Relaxed point defects in Cu2CdSnSe2S2 (C2)

Each is one defect in a periodic cell, named by the atoms that it adds and removes. Nearby atoms may have rearranged, and its site needn't be the most stable one. Unless it was free, the lattice is the bulk crystal's, which may come from another functional.

One S vacancy (Cd6Cu12S11Se12Sn6, charge -2), loosely relaxed in r2SCAN:
47
Lattice="3.6804 -8.5588 5.1125 3.6804 8.5588 5.1125 -5.1533 0 10.2187" pbc="T T T"
Cd 0.046 -0.014 0.095
S 0.711 -1.495 2.041
Cu 1.138 -0.019 3.685
Se -0.604 1.543 4.388
Cd 3.668 -3.395 5.66
Se 1.649 -1.456 5.653
Se 1.565 4.34 5.656
Cu -0.246 2.848 6.403
Cu -0.157 -2.865 6.522
S -1.896 -1.427 7.034
S 4.347 1.411 7.105
Sn 2.607 -5.355 7.475
Sn 2.366 0.043 7.577
Sn 2.331 5.794 7.657
S 0.389 1.414 8.085
S 0.433 -4.304 8.184
Cu -1.26 -0.031 8.744
Cu 4.96 2.813 8.832
Cu 5.156 -2.385 9.278
Se 3.087 -1.322 9.629
Se -3.043 1.464 9.559
Se 3.201 4.359 9.584
Cd 1.164 2.764 10.123
Cd 0.97 -2.888 10.204
Se -1.008 -1.31 10.808
Se 5.332 1.482 10.835
Se -0.877 4.309 10.789
Cu -2.248 2.569 11.477
Cu -2.674 -2.842 11.718
Cu 3.57 0.051 11.681
S 1.945 1.537 12.098
S 1.761 -4.303 12.224
Sn -0.247 -5.636 12.733
Sn -0.147 5.764 12.795
Sn -0.058 0.035 13.015
S 3.927 -1.485 13.284
S -2.342 1.422 13.32
S -2.183 -4.306 13.393
Cu 2.404 2.854 13.85
Cu 2.234 -2.848 13.954
Se 0.605 4.324 14.764
Se 0.373 -1.819 15.094
Cd 4.709 0.006 15.22
Cd -1.497 2.779 15.248
Se 2.597 1.478 15.858
Cu 0.859 -0.043 16.644
S 1.605 -1.339 18.435

One Se vacancy (Cd6Cu12S12Se11Sn6, charge -2), relaxed in r2SCAN:
47
Lattice="3.6804 -8.5588 5.1125 3.6804 8.5588 5.1125 -5.1533 0 10.2187" pbc="T T T"
S 0.696 -1.459 1.941
Cu 1.594 -0.319 3.605
Cd -2.284 0.216 4.877
Cd 3.616 -2.981 5.196
Se 1.472 4.132 5.503
Se 1.531 -1.374 5.695
Cu -0.167 -2.927 6.59
S -1.847 -1.369 6.956
Cu -0.088 3.137 6.96
S 4.525 1.428 7.112
S 4.239 -4.403 7.157
Sn 2.443 0.145 7.626
Sn 2.289 5.715 7.569
Sn 2.471 -6.037 8.136
S 0.477 -4.404 8.211
S 0.34 1.411 8.243
Cu 4.902 -2.884 8.733
Cu -1.377 -0.014 8.729
Cu 4.955 2.863 8.843
Se 3.208 -1.34 9.617
Se -3.095 1.498 9.605
Se 3.189 4.34 9.648
Cd 1.116 -2.877 10.109
Cd 7.299 -0.008 10.205
Cd 1.144 2.81 10.262
Se -0.988 -1.386 10.703
Se -1 4.291 10.809
Se 5.325 1.556 10.895
Cu -2.718 -2.82 11.612
Cu 3.581 0.048 11.639
Cu -2.83 2.862 11.63
S 1.752 -4.197 12.241
S 1.83 1.393 12.248
Sn -0.225 -5.616 12.745
Sn -0.149 5.816 12.716
Sn -0.228 0.061 12.76
S -2.222 -4.265 13.301
S -2.3 1.435 13.328
S 4.007 -1.368 13.362
Cu 2.379 2.856 13.9
Cu 2.381 -2.817 13.974
Se 0.599 4.337 14.721
Se 0.534 -1.428 14.782
Cd -1.453 2.786 15.333
Se 2.796 1.432 15.867
Cu 1.044 -0.023 16.717
S 1.479 -1.484 18.415

One Sn vacancy (Cd6Cu12S12Se12Sn5, charge -4), loosely relaxed in r2SCAN:
47
Lattice="3.6804 -8.5588 5.1125 3.6804 8.5588 5.1125 -5.1533 0 10.2187" pbc="T T T"
S 0.722 -1.423 2.013
Cu 1.125 0.083 3.731
Se -0.539 1.662 4.341
Cd -2.406 0.122 5.025
Cd 3.58 2.796 5.089
Cd 3.655 -3.107 5.342
Se 1.599 -1.394 5.674
Se 1.538 4.352 5.706
Cu -0.217 2.733 6.439
Cu -0.196 -2.863 6.593
S -1.91 -1.398 7.09
S 4.353 1.401 7.112
S 4.388 -4.404 7.239
Sn 2.392 0.002 7.663
Sn 2.395 5.79 7.66
S 0.4 -4.409 8.086
S 0.433 1.402 8.218
Cu 4.952 -2.855 8.742
Cu -1.304 -0.006 8.806
Cu 5.001 2.732 8.895
Se -3.055 1.488 9.637
Se 3.246 4.359 9.625
Se 3.176 -1.389 9.658
Cd 1.119 -3.104 9.986
Cd 1.212 2.792 10.242
Cd 7.199 0.121 10.306
Se -0.912 -1.425 10.79
Se -0.895 4.318 10.801
Se 5.325 1.656 10.988
Cu -2.738 -2.854 11.646
Cu 3.667 0.07 11.606
Cu -2.75 2.881 11.669
S 1.815 -4.312 12.225
S 1.833 1.35 12.26
Sn -0.183 -5.64 12.773
Sn -0.184 0.034 12.775
Sn -0.185 5.806 12.777
S -2.188 -4.321 13.322
S 4.07 -1.428 13.324
S -2.197 1.358 13.285
Cu 2.368 -2.851 13.903
Cu 2.395 2.865 13.876
Se 0.538 4.317 14.748
Se 0.545 -1.427 14.761
Se 2.692 1.484 15.912
Cu 0.936 -0.012 16.744
S 1.536 -1.404 18.463

One Sn vacancy (Cd6Cu12S12Se12Sn5, charge -3, atomic moments summing to 0.9 μB), loosely relaxed in r2SCAN:
47
Lattice="3.6804 -8.5588 5.1125 3.6804 8.5588 5.1125 -5.1533 0 10.2187" pbc="T T T"
S 0.717 -1.425 2.012
Cu 1.111 0.084 3.733
Se -0.537 1.684 4.328
Cd -2.388 0.119 5.014
Cd 3.589 2.785 5.09
Cd 3.637 -3.094 5.319
Se 1.584 -1.393 5.677
Se 1.552 4.354 5.703
Cu -0.209 2.738 6.433
Cu -0.195 -2.865 6.618
S -1.909 -1.397 7.091
S 4.356 1.4 7.118
S 4.406 -4.398 7.217
Sn 2.392 0.008 7.664
Sn 2.395 5.788 7.661
S 0.376 -4.402 8.111
S 0.429 1.398 8.213
Cu 4.966 -2.861 8.715
Cu -1.31 -0.004 8.811
Cu 4.995 2.738 8.901
Se -3.075 1.479 9.636
Se 3.233 4.358 9.627
Se 3.195 -1.391 9.653
Cd 1.142 -3.091 10.007
Cd 1.2 2.783 10.242
Cd 7.179 0.119 10.316
Se -0.909 -1.435 10.784
Se -0.908 4.32 10.8
Se 5.325 1.679 11.001
Cu -2.738 -2.851 11.647
Cu 3.681 0.075 11.602
Cu -2.731 2.881 11.669
S 1.818 -4.32 12.228
S 1.834 1.339 12.262
Sn -0.183 -5.636 12.773
Sn -0.183 0.015 12.775
Sn -0.185 5.803 12.775
S -2.19 -4.326 13.319
S 4.074 -1.429 13.323
S -2.197 1.344 13.284
Cu 2.367 -2.847 13.902
Cu 2.367 2.869 13.884
Se 0.546 4.321 14.748
Se 0.541 -1.436 14.767
Se 2.711 1.474 15.915
Cu 0.939 -0.007 16.739
S 1.538 -1.4 18.46

One interstitial S atom (Cd6Cu12S13Se12Sn6, charge -2), loosely relaxed in r2SCAN:
49
Lattice="3.6804 -8.5588 5.1125 3.6804 8.5588 5.1125 -5.1533 0 10.2187" pbc="T T T"
S 1.123 -1.804 1.6
Cu 1.499 -0.27 3.248
S -0.718 -0.003 3.388
Cd 3.573 -2.978 5.12
Cd 3.567 2.867 5.109
Cd 3.675 8.437 5.172
Se 1.574 -1.324 5.614
Se 1.654 4.523 5.828
Cu -0.268 -2.746 6.384
Cu -0.007 3.223 7.039
S 4.323 -4.406 7.082
S -1.943 -1.375 7.078
S 4.284 1.443 7.125
Sn 2.305 -5.802 7.615
Sn 2.357 0.013 7.643
Sn 2.486 6.236 7.692
S 0.318 -4.289 7.916
S 0.407 1.382 8.27
Cu 4.945 -2.957 8.738
Cu -1.272 -0.093 8.849
Cu 4.889 2.908 8.774
Se 3.152 4.478 9.494
Se 3.175 -1.482 9.554
Se -3.049 1.372 9.66
Se 2.485 -5.913 10.118
Cd 1.356 -3.392 10.121
Cd 1.153 2.921 10.201
Se 5.198 1.417 10.649
Se -0.653 -1.561 10.688
Se -0.991 4.303 10.922
Cu -2.302 -3.164 11.392
Cu 3.464 -0.121 11.543
Cu -2.793 2.772 11.632
S 1.802 1.342 12.129
S 1.73 -4.179 12.618
Sn -0.17 -0.016 12.687
Sn -0.125 -5.745 12.79
Sn -0.187 5.806 12.821
S -2.116 -4.41 13.291
S 3.784 -1.527 13.3
S -2.146 1.351 13.279
Cu 2.46 2.774 13.757
Cu 2.186 -2.738 14.253
Se 0.637 4.147 14.591
Se 0.411 -1.284 14.842
Cd 4.699 0.036 15.229
Se 2.591 1.505 15.887
Cu 0.869 0.075 16.818
S 1.449 -1.468 18.399

One interstitial S atom (Cd6Cu12S13Se12Sn6, charge -1, atomic moments summing to 0.8 μB), relaxed in r2SCAN:
49
Lattice="3.6804 -8.5588 5.1125 3.6804 8.5588 5.1125 -5.1533 0 10.2187" pbc="T T T"
S 1.098 -1.786 1.623
Cu 1.562 -0.337 3.32
S -0.628 0.002 3.335
Cd 3.575 2.879 5.124
Cd 3.593 -3.007 5.16
Cd 3.662 8.478 5.166
Se 1.59 -1.35 5.645
Se 1.64 4.515 5.813
Cu -0.208 -2.818 6.442
Cu -0.025 3.239 6.986
S 4.335 -4.423 7.148
S -1.906 -1.418 7.083
S 4.323 1.433 7.106
Sn 2.36 0.065 7.626
Sn 2.342 -5.8 7.715
Sn 2.462 6.183 7.689
S 0.371 -4.299 8.06
S 0.407 1.424 8.269
Cu 4.917 -2.937 8.776
Cu -1.327 0 8.764
Cu 4.886 2.892 8.763
Se 3.173 4.462 9.52
Se 3.179 -1.409 9.552
Se -3.078 1.44 9.626
Cd 1.198 -3.074 10.13
Se 2.684 -6.363 10.171
Cd 1.153 2.927 10.221
Se -0.81 -1.415 10.701
Se 5.204 1.482 10.698
Se -1.01 4.319 10.856
Cu -2.344 -3.149 11.403
Cu 3.498 -0.069 11.563
Cu -2.76 2.793 11.633
S 1.801 1.359 12.149
S 1.689 -4.198 12.392
Sn -0.18 -5.742 12.737
Sn -0.175 0.026 12.732
Sn -0.201 5.802 12.779
S -2.131 -4.383 13.289
S 3.794 -1.518 13.29
S -2.153 1.372 13.3
Cu 2.447 2.769 13.795
Cu 2.182 -2.825 14.068
Se 0.622 4.177 14.583
Se 0.444 -1.346 14.809
Cd 4.686 -0.071 15.247
Se 2.584 1.454 15.876
Cu 0.867 0.002 16.792
S 1.449 -1.475 18.425

One interstitial Se atom (Cd6Cu12S12Se13Sn6, charge -2), loosely relaxed in r2SCAN:
49
Lattice="3.6804 -8.5588 5.1125 3.6804 8.5588 5.1125 -5.1533 0 10.2187" pbc="T T T"
S 1.158 -1.693 1.658
Cu 1.592 -0.398 3.437
Se -0.826 0.157 3.605
Se 0.118 2.448 4.796
Cd 3.495 -2.943 4.999
Cd 3.46 2.913 5.098
Cd 3.664 8.446 5.2
Se 1.493 -1.374 5.686
Se 1.595 4.624 5.84
Cu -0.224 -2.954 6.524
S 4.351 -4.282 6.953
Cu -0.116 3.144 7.039
S -1.915 -1.512 7.136
S 4.287 1.464 7.063
Sn 2.35 0.071 7.614
Sn 2.488 -5.787 7.704
Sn 2.423 6.279 7.708
S 0.454 -4.405 8.164
S 0.392 1.388 8.316
Cu 4.967 -2.927 8.677
Cu -1.332 -0.058 8.796
Cu 4.863 2.864 8.764
Se 3.244 -1.384 9.521
Se 3.177 4.446 9.533
Se -3.068 1.411 9.648
Cd 1.309 -3.059 10.148
Cd 1.153 2.962 10.204
Se -0.741 -1.468 10.693
Se 5.234 1.479 10.701
Se -1.027 4.336 10.831
Cu -2.388 -3.138 11.363
Cu 3.509 -0.068 11.558
Cu -2.774 2.827 11.629
S 1.782 1.368 12.109
S 1.667 -4.257 12.379
Sn -0.207 0.051 12.695
Sn -0.196 -5.76 12.782
Sn -0.224 5.741 12.814
S -2.181 -4.416 13.214
S 3.579 -1.55 13.276
S -2.191 1.378 13.279
Cu 2.436 2.727 13.775
Cu 1.964 -2.842 14.084
Se 0.601 4.116 14.601
Se 0.332 -1.267 14.821
Cd 4.442 -0.332 15.31
Se 2.645 1.464 15.882
Cu 0.867 0.058 16.8
S 1.482 -1.444 18.404

One interstitial Se atom (Cd6Cu12S12Se13Sn6, charge -1, atomic moments summing to 0.8 μB), relaxed in r2SCAN:
49
Lattice="3.6804 -8.5588 5.1125 3.6804 8.5588 5.1125 -5.1533 0 10.2187" pbc="T T T"
S 1.036 -1.675 1.693
Cu 1.575 -0.352 3.438
Se -0.889 0.223 3.65
Se 0.192 2.339 4.775
Cd 3.53 -2.911 5.024
Cd 3.513 2.867 5.091
Cd 3.634 8.475 5.15
Se 1.507 -1.354 5.677
Se 1.625 4.568 5.817
Cu -0.2 -2.937 6.527
S 4.369 -4.279 6.97
Cu -0.131 3.088 6.975
S -1.911 -1.525 7.146
S 4.301 1.436 7.071
Sn 2.35 0.071 7.627
Sn 2.487 -5.76 7.682
Sn 2.408 6.196 7.744
S 0.463 -4.392 8.171
S 0.389 1.382 8.326
Cu 4.958 -2.928 8.695
Cu -1.345 -0.046 8.786
Cu 4.876 2.86 8.751
Se 3.224 -1.397 9.531
Se -3.084 1.423 9.634
Se 3.186 4.434 9.55
Cd 1.231 -2.999 10.159
Cd 1.155 2.938 10.215
Se -0.834 -1.446 10.713
Se 5.222 1.495 10.697
Se -1.011 4.326 10.822
Cu -2.481 -3.089 11.397
Cu 3.513 -0.06 11.548
Cu -2.765 2.829 11.614
S 1.808 1.37 12.127
S 1.677 -4.277 12.326
Sn -0.177 0.054 12.687
Sn -0.217 -5.73 12.786
Sn -0.227 5.727 12.814
S -2.189 -4.377 13.239
S 3.66 -1.538 13.258
S -2.162 1.371 13.254
Cu 2.447 2.747 13.788
Cu 2.057 -2.866 14.036
Se 0.61 4.132 14.614
Se 0.415 -1.299 14.781
Cd 4.408 -0.316 15.379
Se 2.617 1.485 15.895
Cu 0.863 0.024 16.784
S 1.476 -1.46 18.399

One interstitial Cd atom (Cd7Cu12S12Se12Sn6, charge +1, atomic moments summing to 0.8 μB), loosely relaxed in r2SCAN:
49
Lattice="3.6804 -8.5588 5.1125 3.6804 8.5588 5.1125 -5.1533 0 10.2187" pbc="T T T"
S 0.944 -1.308 1.956
Cu 1.301 0.071 3.695
Se -0.478 1.516 4.501
Cd 3.604 -2.84 5.106
Cd 3.67 2.82 5.126
Se 1.563 4.293 5.54
Se 1.52 -1.343 5.676
Cu -0.175 -2.876 6.517
Cu -0.173 2.903 6.478
S 4.332 -4.286 7.063
S 4.325 1.408 7.133
S -1.972 -1.41 7.16
Sn 2.554 5.847 7.424
Sn 2.372 -5.63 7.644
Sn 2.36 0.04 7.649
S 0.366 1.408 8.117
S 0.399 -4.298 8.229
Cu 4.892 -2.855 8.746
Cu -1.282 0.036 8.843
Cu 5.155 2.672 8.802
Se 3.171 -1.35 9.636
Se -3.057 1.479 9.605
Se 3.262 4.139 9.639
Cd 1.144 5.692 10.117
Cd 1.036 -8.312 10.192
Cd 1.145 -2.914 10.236
Cd -5.139 -0.01 10.226
Cd 1.118 2.57 10.202
Se -0.907 -1.366 10.789
Se 5.263 1.426 10.843
Se -1.022 4.257 10.932
Cu 3.376 0.075 11.573
Cu -2.939 2.718 11.635
Cu -2.667 -2.858 11.669
S 1.819 -4.286 12.272
S 1.755 1.433 12.329
Sn -0.176 -5.602 12.797
Sn -0.208 0.04 12.802
Sn -0.323 5.775 12.996
S -2.171 -4.301 13.344
S 3.961 -1.299 13.332
S -2.142 1.442 13.318
Cu 2.324 -2.843 13.969
Cu 2.368 2.88 13.962
Se 0.56 -1.371 14.785
Se 0.637 4.329 14.847
Se 2.595 1.537 15.985
Cu 0.84 0.001 16.765
S 1.395 -1.392 18.456

One interstitial Sn atom (Cd6Cu12S12Se12Sn7, charge +2), loosely relaxed in r2SCAN:
49
Lattice="3.6804 -8.5588 5.1125 3.6804 8.5588 5.1125 -5.1533 0 10.2187" pbc="T T T"
Cd 0.02 0.032 0.117
S 0.746 -1.493 2.012
Cu 1.313 -0.044 3.632
Se -0.384 1.482 4.483
Cd 3.651 2.796 5.098
Cd -2.417 0.06 5.153
Cd 3.331 -3.024 5.258
Se 1.478 -1.303 5.715
Se 1.601 4.329 5.689
Cu -0.135 -2.931 6.541
Cu -0.049 2.768 6.518
S -1.833 -1.511 7.089
S 4.292 1.393 7.125
S 4.357 -4.297 7.158
Sn 2.377 -5.647 7.703
Sn 2.35 0.015 7.722
Sn 2.468 5.709 7.655
S 0.4 -4.318 8.244
S 0.398 1.39 8.243
Cu -1.339 0 8.693
Cu 4.876 -2.85 8.837
Cu 4.96 2.745 8.815
Se -3.044 1.486 9.633
Se 3.225 4.295 9.646
Se 3.172 -1.376 9.691
Cd 1.066 -2.872 10.247
Cd 1.16 2.783 10.229
Se -1.068 -1.368 10.666
Se 5.246 1.465 10.863
Se -1 4.298 10.874
Cu -2.702 -2.885 11.645
Cu -2.822 2.831 11.631
Cu 3.487 -0.022 11.68
S 1.892 -4.426 12.115
S 1.796 1.372 12.292
Sn -0.287 0.12 12.585
Sn -0.157 -5.512 12.9
Sn -0.1 5.737 12.9
S -2.266 -4.345 13.324
S 4.168 -1.45 13.322
S -2.205 1.422 13.299
Cu 2.739 -3.174 13.75
Cu 2.361 2.863 13.885
Se 0.187 -1.881 14.135
Se 0.632 4.266 14.818
Sn 2.17 -1.284 15.625
Se 2.768 1.633 16.002
Cu 1.139 0.438 17.43
S 1.49 -1.495 18.568

One interstitial Sn atom (Cd6Cu12S12Se12Sn7, charge +1, atomic moments summing to 0.7 μB), loosely relaxed in r2SCAN:
49
Lattice="3.6804 -8.5588 5.1125 3.6804 8.5588 5.1125 -5.1533 0 10.2187" pbc="T T T"
Cd -0.005 0.012 0.113
S 0.733 -1.492 2.022
Cu 1.321 -0.048 3.636
Se -0.37 1.488 4.481
Cd 3.388 -3.059 5.241
Cd -2.366 0.04 5.2
Se 1.547 -1.326 5.696
Se 1.594 4.343 5.687
Cu -0.092 -2.933 6.524
Cu -0.038 2.773 6.516
S -1.709 -1.48 7.104
S 4.263 1.437 7.105
S 4.38 -4.329 7.162
Sn 2.376 -5.647 7.7
Sn 2.359 0.016 7.704
Sn 2.447 5.716 7.67
S 0.393 -4.324 8.231
S 0.424 1.395 8.231
Cu -1.309 0.018 8.724
Cu 4.803 -2.857 8.843
Cu 4.965 2.744 8.819
Se -3.075 1.453 9.618
Se 3.236 4.29 9.643
Se 3.106 -1.369 9.705
Cd 1.188 2.754 10.235
Cd 1.024 -2.892 10.252
Se -1.082 -1.362 10.693
Se -0.977 4.153 10.789
Se 5.233 1.465 10.871
Cu -2.733 -2.887 11.621
Cu -2.802 2.789 11.621
Cu 3.486 -0.03 11.699
S 1.909 -4.413 12.111
S 1.799 1.363 12.312
Sn -0.271 0.096 12.619
Sn -0.151 5.829 12.785
Sn -0.151 -5.506 12.889
S -2.281 -4.339 13.305
S -2.191 1.405 13.314
S 4.145 -1.452 13.354
Cu 2.676 -3.163 13.806
Cu 2.347 2.874 13.901
Se 0.244 -1.913 14.149
Se 0.616 4.325 14.75
Cd -1.482 2.854 15.285
Sn 2.239 -1.256 15.696
Se 2.78 1.62 15.998
Cu 1.1 0.455 17.408
S 1.323 -1.409 18.634

S in place of one Cu atom (Cd6Cu11S13Se12Sn6, charge +1), loosely relaxed in r2SCAN:
48
Lattice="3.6804 -8.5588 5.1125 3.6804 8.5588 5.1125 -5.1533 0 10.2187" pbc="T T T"
S 0.641 -1.623 1.907
S 2.188 0.049 3.454
Se -0.582 1.497 4.586
Cd 3.613 -2.907 5.131
Cd 3.654 8.495 5.138
Cd 3.68 2.949 5.306
Se 1.486 4.298 5.719
Se 1.493 -1.445 5.767
Cu -0.289 -2.914 6.554
Cu -0.322 2.832 6.554
S -1.924 -1.442 7.14
S 4.34 -4.311 7.155
S 4.348 1.367 7.158
Sn 2.376 -5.689 7.72
Sn 2.338 0.04 7.69
Sn 2.316 5.736 7.674
S 0.405 -4.288 8.205
S 0.376 1.411 8.221
Cu 4.942 -2.885 8.83
Cu -1.313 0 8.792
Cu 4.935 2.843 8.797
Se 3.177 -1.395 9.639
Se -3.103 1.463 9.614
Se 3.173 4.319 9.626
Cd 1.083 -2.895 10.233
Cd 1.13 2.765 10.253
Se -1.013 -1.37 10.79
Se 5.294 1.499 10.809
Se -0.947 4.341 10.785
Cu -2.787 2.952 11.503
Cu -2.737 -2.936 11.565
Cu 3.608 -0.053 11.615
S 1.918 1.355 12.222
S 1.738 -4.276 12.281
Sn -0.048 -0.009 12.738
Sn -0.236 -5.642 12.78
Sn -0.227 5.778 12.782
S -1.827 1.717 13.184
S -2.209 -4.3 13.31
S 4.047 -1.469 13.339
Cu 2.329 -2.839 13.932
Cu 2.413 2.851 13.861
Se 0.626 4.289 14.686
Se 0.583 -1.386 14.802
Cd 4.726 -0.012 15.346
Se 2.635 1.512 15.908
Cu 0.931 0 16.776
S 1.463 -1.463 18.43

S in place of one Sn atom (Cd6Cu12S13Se12Sn5, charge +1, atomic moments summing to 0.8 μB), loosely relaxed in r2SCAN:
48
Lattice="3.6804 -8.5588 5.1125 3.6804 8.5588 5.1125 -5.1533 0 10.2187" pbc="T T T"
S 0.697 -1.443 2.007
Cu 1.267 -0.011 3.694
Se -0.369 1.643 4.391
Cd 3.622 -2.949 5.133
Se 1.566 -1.37 5.713
Se 1.632 4.333 5.723
Cu -0.163 2.843 6.518
Cu -0.216 -2.834 6.612
S -1.9 -1.349 7.048
S 4.474 -4.426 7.224
S 4.4 1.384 7.151
S 2.754 -5.482 7.709
Sn 2.397 0.064 7.68
Sn 2.411 5.765 7.692
S 0.166 -4.307 8.19
S 0.395 1.4 8.187
Cu 4.968 -2.865 8.837
Cu -1.312 -0.009 8.803
Cu 4.98 2.76 8.906
Se 3.17 -1.409 9.637
Se -3.104 1.455 9.632
Se 3.203 4.343 9.658
Cd 1.153 -8.454 10.093
Cd 1.053 -3.001 10.113
Cd 7.249 -0.004 10.239
Cd 1.126 2.802 10.223
Se -0.976 -1.396 10.787
Se -0.975 4.325 10.794
Se 5.217 1.502 10.881
Cu 3.548 -0.031 11.619
Cu -2.653 2.775 11.638
Cu -2.738 -2.849 11.654
S 1.793 -4.306 12.216
S 1.786 1.349 12.238
Sn -0.167 5.804 12.727
Sn -0.188 -5.645 12.776
Sn -0.177 -0.016 12.771
S -2.203 -4.334 13.315
S 4.087 -1.466 13.321
S -2.127 1.359 13.337
Cu 2.371 -2.867 13.895
Cu 2.238 2.854 13.911
Se 0.573 4.385 14.745
Se 0.576 -1.436 14.771
Cd -1.453 2.789 15.349
Se 2.687 1.482 15.917
Cu 0.936 -0.023 16.734
S 1.498 -1.472 18.409

Cu in place of one S atom (Cd6Cu13S11Se12Sn6, charge -1), relaxed in r2SCAN:
48
Lattice="3.6804 -8.5588 5.1125 3.6804 8.5588 5.1125 -5.1533 0 10.2187" pbc="T T T"
Cd -0.012 -0.087 0.198
S 0.696 -1.535 2.096
Cu 1.175 -0.044 3.725
Se -0.656 1.373 4.394
Se 1.382 4.095 4.807
Cd 3.682 -3.236 5.475
Se 1.65 -1.412 5.705
Cu -0.248 2.85 6.283
Cu -0.113 -2.83 6.628
S 4.342 1.52 7.127
S -1.846 -1.413 7.155
Sn 2.526 -5.535 7.512
Sn 2.298 5.466 7.49
Cu 4.771 -4.382 7.58
Sn 2.36 0.138 7.602
S 0.391 1.533 8.099
S 0.452 -4.349 8.227
Cu -1.25 0.08 8.798
Cu 4.923 2.911 8.89
Cu 5.145 -2.292 9.042
Se 3.106 -1.238 9.647
Se -3.101 1.452 9.635
Se 3.175 4.356 9.784
Cd 1.151 -2.961 10.213
Cd 1.13 2.816 10.23
Cd 1.032 8.396 10.163
Se -0.929 -1.395 10.756
Se 5.243 1.437 10.832
Se -1.014 4.398 10.84
Cu -2.34 2.63 11.56
Cu -2.723 -2.848 11.682
Cu 3.495 0.005 11.743
S 1.813 -4.328 12.268
S 1.75 1.38 12.277
Sn -0.215 -5.635 12.782
Sn -0.188 -0.062 12.805
Sn -0.153 5.829 12.827
S 3.998 -1.52 13.318
S -2.175 1.278 13.322
S -2.172 -4.289 13.373
Cu 2.265 -2.815 13.92
Cu 2.375 2.856 13.881
Se 0.461 -1.47 14.845
Se 0.635 4.349 14.768
Cd -1.484 2.837 15.261
Se 2.714 1.518 15.885
Cu 0.866 0.149 16.625
S 1.628 -1.198 18.344

Cu in place of one S atom (Cd6Cu13S11Se12Sn6, charge -3), loosely relaxed in r2SCAN:
48
Lattice="3.6804 -8.5588 5.1125 3.6804 8.5588 5.1125 -5.1533 0 10.2187" pbc="T T T"
Cd 0.068 0.025 0.156
S 0.74 -1.505 2.059
S 2.18 1.896 3.128
Cu 0.997 0.014 3.728
Se -0.859 1.287 4.639
Cd 3.608 2.735 5.039
Se 1.499 4.379 5.464
Se 1.788 -1.447 5.63
Cd 4.206 -2.959 6.116
Cu -0.193 2.793 6.413
Cu -0.046 -2.843 6.479
S -1.85 -1.529 7.128
S 4.347 1.387 7.089
Sn 2.459 -5.625 7.623
Sn 2.339 0.043 7.599
Sn 2.36 5.704 7.584
Cu 4.823 -4.741 7.829
S 0.318 -4.359 8.155
S 0.404 1.425 8.173
Cu 5.017 -2.519 8.696
Cu -1.234 -0.082 8.792
Cu 5.017 2.842 8.761
Se 3.112 -1.361 9.599
Se -3.007 1.451 9.55
Se 3.228 4.311 9.598
Cd 1.029 -2.962 10.137
Cd 1.26 2.688 10.269
Se -0.788 4.351 10.738
Se -0.916 -1.37 10.842
Se 5.253 1.397 10.756
Cu -2.275 2.718 11.424
Cu 3.553 -0.068 11.65
Cu -2.606 -2.866 11.8
S 1.797 -4.353 12.178
S 1.869 1.304 12.248
Sn -0.253 -5.59 12.787
Sn -0.158 5.724 12.842
Sn -0.374 0.232 12.974
S 4.036 -1.522 13.285
S -2.113 -4.243 13.542
Cu 2.328 -2.898 13.809
Cu 2.301 2.824 13.874
Se 0.66 -1.496 14.748
Se 0.557 4.302 14.848
Cd 4.494 -0.199 15.417
Se 2.575 1.532 15.934
Cu 0.885 -0.063 16.686
S 1.679 -1.281 18.465

Cu in place of one S atom (Cd6Cu13S11Se12Sn6, charge -2, atomic moments summing to 0.7 μB), loosely relaxed in r2SCAN:
48
Lattice="3.6804 -8.5588 5.1125 3.6804 8.5588 5.1125 -5.1533 0 10.2187" pbc="T T T"
Cd -0.003 -0.062 0.206
S 0.7 -1.528 2.091
Cu 1.195 -0.054 3.732
Se -0.673 1.288 4.478
Se 1.349 4.104 4.801
Cd 3.623 2.84 5.052
Cd 3.793 -3.264 5.497
Se 1.694 -1.441 5.701
Cu -0.254 2.843 6.289
Cu -0.118 -2.794 6.617
S 4.328 1.505 7.119
S -1.862 -1.421 7.181
Sn 2.308 5.463 7.482
Sn 2.503 -5.58 7.583
Cu 4.719 -4.367 7.582
Sn 2.355 0.105 7.602
S 0.401 1.521 8.104
S 0.396 -4.336 8.227
Cu -1.247 0.081 8.804
Cu 4.93 2.894 8.87
Cu 5.146 -2.292 8.999
Se 3.1 -1.263 9.649
Se -3.086 1.471 9.64
Se 3.218 4.375 9.776
Cd 1.139 -2.976 10.201
Cd 1.179 2.834 10.202
Cd 0.996 8.359 10.19
Se -0.928 -1.388 10.763
Se 5.236 1.425 10.82
Se -0.941 4.402 10.808
Cu -2.354 2.7 11.554
Cu -2.719 -2.851 11.689
Cu 3.487 0.004 11.733
S 1.817 -4.329 12.264
S 1.758 1.408 12.253
Sn -0.218 -5.633 12.782
Sn -0.184 -0.01 12.785
Sn -0.171 5.814 12.832
S 4.013 -1.522 13.303
S -2.195 1.309 13.292
S -2.17 -4.286 13.38
Cu 2.268 -2.807 13.905
Cu 2.359 2.853 13.899
Se 0.473 -1.425 14.795
Se 0.6 4.338 14.785
Se 2.699 1.511 15.892
Cu 0.856 0.132 16.628
S 1.649 -1.173 18.36
